Relaxed surfaces of ZrAs (P63/mmc)

Miller indices refer to the conventional cell with roughly a = 3.8 Å, c = 12.9 Å. A slab's termination, or an adsorbate's site, needn't be the most stable one. Unless it was free, the lattice is the bulk crystal's, which may come from another functional.

A (10-10) slab (16 As and 16 Zr atoms), relaxed in r2SCAN:
32
Lattice="3.8318 0 0 0 12.8896 0 0 0 29.3799" pbc="T T F"
As 1.916 3.222 7.687
Zr 0 1.629 8.817
Zr 0 4.816 8.817
As 1.916 6.58 9.547
As 1.916 12.754 9.547
As 0 3.222 10.939
Zr 0 7.84 10.924
Zr 0 11.495 10.924
As 1.916 9.667 11.835
Zr 1.916 1.462 11.911
Zr 1.916 4.983 11.911
As 0 0.024 13.078
As 0 6.421 13.078
As 1.916 3.222 14.129
Zr 1.916 7.98 14.11
Zr 1.916 11.355 14.11
Zr 0 1.535 15.27
Zr 0 4.91 15.27
As 0 9.667 15.251
As 1.916 6.469 16.302
As 1.916 12.866 16.302
As 0 3.222 17.545
Zr 0 7.907 17.469
Zr 0 11.428 17.469
As 1.916 9.667 18.441
Zr 1.916 1.395 18.455
Zr 1.916 5.05 18.455
As 0 0.135 19.833
As 0 6.31 19.833
Zr 1.916 8.074 20.563
Zr 1.916 11.26 20.563
As 0 9.667 21.693

A (20-21) slab (28 As and 28 Zr atoms), relaxed in r2SCAN with the first 27 atoms held:
56
Lattice="3.8318 0 0 1.9159 25.9918 0 0 0 28.7687" pbc="T T F"
Zr 3.832 20.104 11.724
Zr 1.916 13.571 11.998
As 3.832 5.545 12.081
Zr 3.832 23.511 12.163
Zr 1.916 16.977 12.437
As 1.916 2.207 12.766
As 3.832 11.937 12.903
As 1.916 21.666 13.04
Zr 1.916 6.896 13.37
Zr 3.832 0.363 13.644
As 3.832 18.329 13.726
Zr 1.916 10.303 13.808
Zr 3.832 3.77 14.083
As 1.916 14.992 14.412
As 3.832 24.721 14.549
As 3.832 8.458 14.686
Zr 1.916 19.68 15.015
Zr 3.832 13.147 15.29
As 1.916 5.121 15.372
Zr 1.916 23.087 15.454
Zr 3.832 16.554 15.728
As 3.832 1.784 16.057
As 1.916 11.513 16.195
As 3.832 21.242 16.332
Zr 3.832 6.472 16.661
Zr 3.832 25.931 16.935
As 1.916 17.905 17.017
As 1.916 15.825 7.989
Zr 3.832 4.636 8.094
As 1.916 6.336 8.571
Zr 3.832 14.102 8.913
Zr 3.832 17.256 9.321
As 3.832 2.429 9.413
As 1.916 12.257 9.434
Zr 3.832 7.272 10.169
As 1.916 18.916 10.275
Zr 1.916 0.804 10.586
Zr 1.916 4.194 10.589
Zr 3.832 10.794 10.608
As 1.916 24.995 11.045
As 3.832 15.406 11.217
As 1.916 8.905 11.361
Zr 3.832 9.907 17.105
Zr 1.916 3.433 17.303
As 3.832 14.557 17.662
As 1.916 8.067 17.874
As 1.916 24.396 18.045
Zr 3.832 19.415 18.19
Zr 1.916 12.777 18.423
Zr 3.832 22.556 18.616
As 3.832 4.559 18.812
As 1.916 20.827 19.548
As 3.832 11.253 19.639
Zr 1.916 6.223 19.771
Zr 1.916 9.398 20.168
As 3.832 7.674 21.086

A (10-11) slab (16 As and 16 Zr atoms), relaxed in r2SCAN with the first 15 atoms held:
32
Lattice="3.8318 0 0 1.9159 13.3099 0 0 0 29.0332" pbc="T T F"
As 1.916 7.983 11.892
As 3.832 4.587 12.16
As 1.916 1.19 12.428
Zr 1.916 12.561 13.071
Zr 1.916 5.768 13.606
As 3.832 10.828 13.767
Zr 3.832 2.578 13.927
Zr 1.916 9.095 14.463
As 3.832 7.156 15.106
As 1.916 3.759 15.374
As 3.832 0.363 15.642
Zr 3.832 11.734 16.285
Zr 3.832 4.941 16.82
As 1.916 10 16.981
Zr 1.916 1.75 17.141
Zr 3.832 4.16 8.105
As 1.916 5.791 8.783
As 3.832 1.804 9.135
Zr 1.916 0.042 10.101
As 1.916 11.51 10.363
Zr 1.916 3.411 10.526
Zr 3.832 6.532 10.485
Zr 3.832 9.942 11.361
Zr 3.832 8.291 17.685
As 1.916 6.377 18.223
As 3.832 2.813 18.717
As 3.832 12.82 18.809
Zr 1.916 10.969 19.351
Zr 1.916 4.316 19.878
As 3.832 9.312 20.367
Zr 1.916 7.412 20.668
As 3.832 5.588 21.372

A (10-12) slab (16 As and 16 Zr atoms), relaxed in r2SCAN:
32
Lattice="3.8318 0 0 0 14.4979 0 0 0 27.1956" pbc="T T F"
Zr 0 3.06 7.992
As 0 0.579 8.596
As 1.916 4.471 9.022
As 0 11.309 8.963
Zr 1.916 13.158 9.178
Zr 1.916 9.527 9.641
As 0 7.6 9.684
Zr 1.916 1.861 10.301
Zr 0 5.042 10.789
As 1.916 13.835 11.703
Zr 0 11.826 11.8
As 0 2.632 12.078
As 1.916 9.956 12.191
Zr 0 8.056 12.348
As 1.916 6.053 12.594
Zr 0 0.318 13.493
Zr 1.916 3.546 13.703
As 0 12.309 14.602
Zr 1.916 10.305 14.848
As 0 8.406 15.005
As 1.916 1.232 15.117
Zr 1.916 6.536 15.396
As 0 4.527 15.493
Zr 1.916 13.32 16.406
Zr 0 2.003 16.895
As 1.916 10.762 17.512
Zr 0 8.835 17.555
Zr 0 5.204 18.018
As 1.916 7.053 18.233
As 0 13.891 18.174
As 1.916 3.285 18.6
Zr 1.916 0.804 19.204
